Relaxed structures: TiRu2Si

In TiRu2Si, every Ti atom was replaced by V, Zr or Hf. Each began in the structure of TiRu2Si, and the atoms and the lattice relaxed within its symmetry.

TiRu2Si (Fm-3m), relaxed in LDA (Quantum ESPRESSO):
{"group": "Fm-3m", "cell": {"a": 5.898}, "sites": [["Ru", "8c", 0.25, 0.25, 0.25], ["Si", "4b", 0, 0, 0.5], ["Ti", "4a", 0, 0, 0]]}

TiRu2Si (Fm-3m), relaxed in MS-B86bl (VASP):
{"group": "Fm-3m", "cell": {"a": 5.969}, "sites": [["Ru", "8c", 0.25, 0.25, 0.25], ["Si", "4b", 0, 0, 0.5], ["Ti", "4a", 0, 0, 0]]}

VRu2Si (Fm-3m), spin-polarized, not the ground state, relaxed in LDA (Quantum ESPRESSO):
{"group": "Fm-3m", "cell": {"a": 5.83}, "sites": [["Ru", "8c", 0.25, 0.25, 0.25], ["Si", "4b", 0, 0, 0.5], ["V", "4a", 0, 0, 0]]}

VRu2Si (Fm-3m), spin-polarized, not the ground state, relaxed in MS-B86bl (VASP):
{"group": "Fm-3m", "cell": {"a": 5.904}, "sites": [["Ru", "8c", 0.25, 0.25, 0.25], ["Si", "4b", 0, 0, 0.5], ["V", "4a", 0, 0, 0]]}

VRu2Si (Fm-3m), spin-polarized, not the ground state, relaxed in LAK (VASP):
{"group": "Fm-3m", "cell": {"a": 5.959}, "sites": [["Ru", "8c", 0.25, 0.25, 0.25], ["Si", "4b", 0, 0, 0.5], ["V", "4a", 0, 0, 0]]}

ZrRu2Si (Fm-3m), relaxed in LDA (Quantum ESPRESSO):
{"group": "Fm-3m", "cell": {"a": 6.108}, "sites": [["Ru", "8c", 0.25, 0.25, 0.25], ["Si", "4b", 0, 0, 0.5], ["Zr", "4a", 0, 0, 0]]}

ZrRu2Si (Fm-3m), relaxed in MS-B86bl (VASP):
{"group": "Fm-3m", "cell": {"a": 6.178}, "sites": [["Ru", "8c", 0.25, 0.25, 0.25], ["Si", "4b", 0, 0, 0.5], ["Zr", "4a", 0, 0, 0]]}

ZrRu2Si (Fm-3m), relaxed in LAK (VASP):
{"group": "Fm-3m", "cell": {"a": 6.243}, "sites": [["Ru", "8c", 0.25, 0.25, 0.25], ["Si", "4b", 0, 0, 0.5], ["Zr", "4a", 0, 0, 0]]}

HfRu2Si (Fm-3m), relaxed in r2SCAN (VASP):
{"group": "Fm-3m", "cell": {"a": 6.142}, "sites": [["Hf", "4a", 0, 0, 0], ["Ru", "8c", 0.25, 0.25, 0.25], ["Si", "4b", 0, 0, 0.5]]}

HfRu2Si (Fm-3m), relaxed in PBEsol (VASP):
{"group": "Fm-3m", "cell": {"a": 6.116}, "sites": [["Hf", "4a", 0, 0, 0], ["Ru", "8c", 0.25, 0.25, 0.25], ["Si", "4b", 0, 0, 0.5]]}

HfRu2Si (Fm-3m), relaxed in LDA (Quantum ESPRESSO):
{"group": "Fm-3m", "cell": {"a": 6.078}, "sites": [["Hf", "4a", 0, 0, 0], ["Ru", "8c", 0.25, 0.25, 0.25], ["Si", "4b", 0, 0, 0.5]]}

HfRu2Si (Fm-3m), relaxed in MS-B86bl (VASP):
{"group": "Fm-3m", "cell": {"a": 6.138}, "sites": [["Hf", "4a", 0, 0, 0], ["Ru", "8c", 0.25, 0.25, 0.25], ["Si", "4b", 0, 0, 0.5]]}

HfRu2Si (Fm-3m), relaxed in LAK (VASP):
{"group": "Fm-3m", "cell": {"a": 6.2}, "sites": [["Hf", "4a", 0, 0, 0], ["Ru", "8c", 0.25, 0.25, 0.25], ["Si", "4b", 0, 0, 0.5]]}

ZrRu2Si (Fm-3m), held on the lattice of TiRu2Si, relaxed in r2SCAN (VASP):
{"group": "Fm-3m", "cell": {"a": 5.967}, "sites": [["Ru", "8c", 0.25, 0.25, 0.25], ["Si", "4b", 0, 0, 0.5], ["Zr", "4a", 0, 0, 0]]}

ZrRu2Si (Fm-3m), held on the lattice of TiRu2Si, relaxed in PBEsol (VASP):
{"group": "Fm-3m", "cell": {"a": 5.938}, "sites": [["Ru", "8c", 0.25, 0.25, 0.25], ["Si", "4b", 0, 0, 0.5], ["Zr", "4a", 0, 0, 0]]}

ZrRu2Si (Fm-3m), held on the lattice of TiRu2Si, relaxed in LDA (Quantum ESPRESSO):
{"group": "Fm-3m", "cell": {"a": 5.898}, "sites": [["Ru", "8c", 0.25, 0.25, 0.25], ["Si", "4b", 0, 0, 0.5], ["Zr", "4a", 0, 0, 0]]}

ZrRu2Si (Fm-3m), held on the lattice of TiRu2Si, relaxed in MS-B86bl (VASP):
{"group": "Fm-3m", "cell": {"a": 5.969}, "sites": [["Ru", "8c", 0.25, 0.25, 0.25], ["Si", "4b", 0, 0, 0.5], ["Zr", "4a", 0, 0, 0]]}

ZrRu2Si (Fm-3m), held on the lattice of TiRu2Si, relaxed in LAK (VASP):
{"group": "Fm-3m", "cell": {"a": 6.02}, "sites": [["Ru", "8c", 0.25, 0.25, 0.25], ["Si", "4b", 0, 0, 0.5], ["Zr", "4a", 0, 0, 0]]}
